Relaxed crystal structures

TmCrF6 (Fm-3m), relaxed in r2SCAN+U:
{"group": "Fm-3m", "cell": {"a": 8.059}, "sites": [["Tm", "4a", 0, 0, 0], ["Cr", "4b", 0.5, 0.5, 0.5], ["F", "24e", 0.2633, 0, 0]]}

LiCaCrF6 (P-31c), relaxed in r2SCAN+U:
{"group": "P-31c", "cell": {"a": 5.085, "c": 9.791}, "sites": [["Li", "2c", "1/3", "2/3", 0.25], ["Ca", "2b", 0, 0, 0], ["Cr", "2d", "2/3", "1/3", 0.25], ["F", "12i", 0.0147, 0.3633, 0.6404]]}

KCrF6 (R-3), relaxed in r2SCAN+U:
{"group": "R-3", "cell": {"a": 7.3, "c": 7.15}, "sites": [["K", "3a", 0, 0, 0], ["Cr", "3b", 0, 0, 0.5], ["F", "18f", 0.0704, 0.2232, 0.6431]]}

Li2CrF6 (P21/c), relaxed in r2SCAN+U:
{"group": "P2_1/c", "cell": {"a": 4.56, "b": 4.562, "c": 9.878, "beta": 116.67}, "sites": [["Li", "4e", 0.3462, -0.0015, 0.3348], ["Cr", "2a", 0, 0, 0], ["F", "4e", 0.0428, 0.6919, 0.349], ["F", "4e", 0.2799, 0.2185, 0.4988], ["F", "4e", 0.348, 0.6941, 0.655]]}

CsBa2Cr2F11 (I4/mmm), relaxed in r2SCAN+U:
{"group": "I4/mmm", "cell": {"a": 6.022, "c": 15.205}, "sites": [["Cs", "2a", 0, 0, 0], ["Ba", "4d", 0, 0.5, 0.25], ["Cr", "4e", 0, 0, 0.3736], ["F", "2b", 0, 0, 0.5], ["F", "4e", 0, 0, 0.2486], ["F", "16m", 0.2238, 0.2238, 0.3654]]}

CaCrF5 (C2/c), relaxed in r2SCANh:
{"group": "C2/c", "cell": {"a": 8.949, "b": 6.445, "c": 7.516, "beta": 114.89}, "sites": [["Ca", "4e", 0, 0.4555, 0.25], ["Cr", "4a", 0, 0, 0], ["F", "4e", 0, 0.073, 0.25], ["F", "8f", 0.0123, 0.2927, 0.9715], ["F", "8f", 0.2295, 0.0219, 0.6182]]}

NaCrF4 (P21/c), relaxed in r2SCAN+U:
{"group": "P2_1/c", "cell": {"a": 7.785, "b": 5.287, "c": 7.363, "beta": 100.58}, "sites": [["Na", "4e", 0.1404, 0.219, 0.3863], ["Cr", "4e", 0.3316, 0.7408, 0.2011], ["F", "4e", 0.1269, 0.5491, 0.188], ["F", "4e", 0.1966, 0.0225, 0.1226], ["F", "4e", 0.333, 0.6362, 0.95], ["F", "4e", 0.4547, 0.0685, 0.7964]]}

CsCrF4 (P-62m), relaxed in r2SCAN+U:
{"group": "P-62m", "cell": {"a": 9.609, "c": 3.881}, "sites": [["Cs", "3f", 0.4272, 0, 0], ["Cr", "3g", 0.7746, 0, 0.5], ["F", "3f", 0.7785, 0, 0], ["F", "3g", 0.1676, 0, 0.5], ["F", "6k", 0.1613, 0.7219, 0.5]]}

Na3CrF6 (P21/c), relaxed in r2SCAN+U:
{"group": "P2_1/n", "cell": {"a": 5.43, "b": 5.697, "c": 7.848, "beta": 90.61}, "sites": [["Cr", "2a", 0, 0, 0], ["Na", "2d", 0, 0, 0.5], ["Na", "4e", 0.5199, 0.9379, 0.2446], ["F", "4e", 0.1203, 0.0562, 0.2269], ["F", "4e", 0.7134, 0.1783, 0.0534], ["F", "4e", 0.1682, 0.2784, 0.9272]]}

RbCrF5 (Pmc21), relaxed in r2SCAN+U:
{"group": "Pmc2_1", "cell": {"a": 5.605, "b": 7.697, "c": 9.975}, "sites": [["Rb", "2a", 0, 0.122, 0], ["Rb", "2b", 0.5, 0.3772, 0.3492], ["Cr", "2a", 0, 0.4188, 0.6496], ["Cr", "2b", 0.5, 0.1167, 0.7451], ["F", "2a", 0, 0.2388, 0.5401], ["F", "2a", 0, 0.4425, 0.293], ["F", "2b", 0.5, 0.1516, 0.5705], ["F", "2b", 0.5, 0.154, 0.9212], ["F", "4c", 0.2275, 0.4601, 0.0672], ["F", "4c", 0.248, 0.295, 0.7509], ["F", "4c", 0.274, 0.0462, 0.2488]]}

RbCrF6 (R-3), relaxed in r2SCAN+U:
{"group": "R-3", "cell": {"a": 7.46, "c": 7.44}, "sites": [["Rb", "3a", 0, 0, 0], ["Cr", "3b", 0, 0, 0.5], ["F", "18f", 0.0591, 0.2165, 0.6371]]}
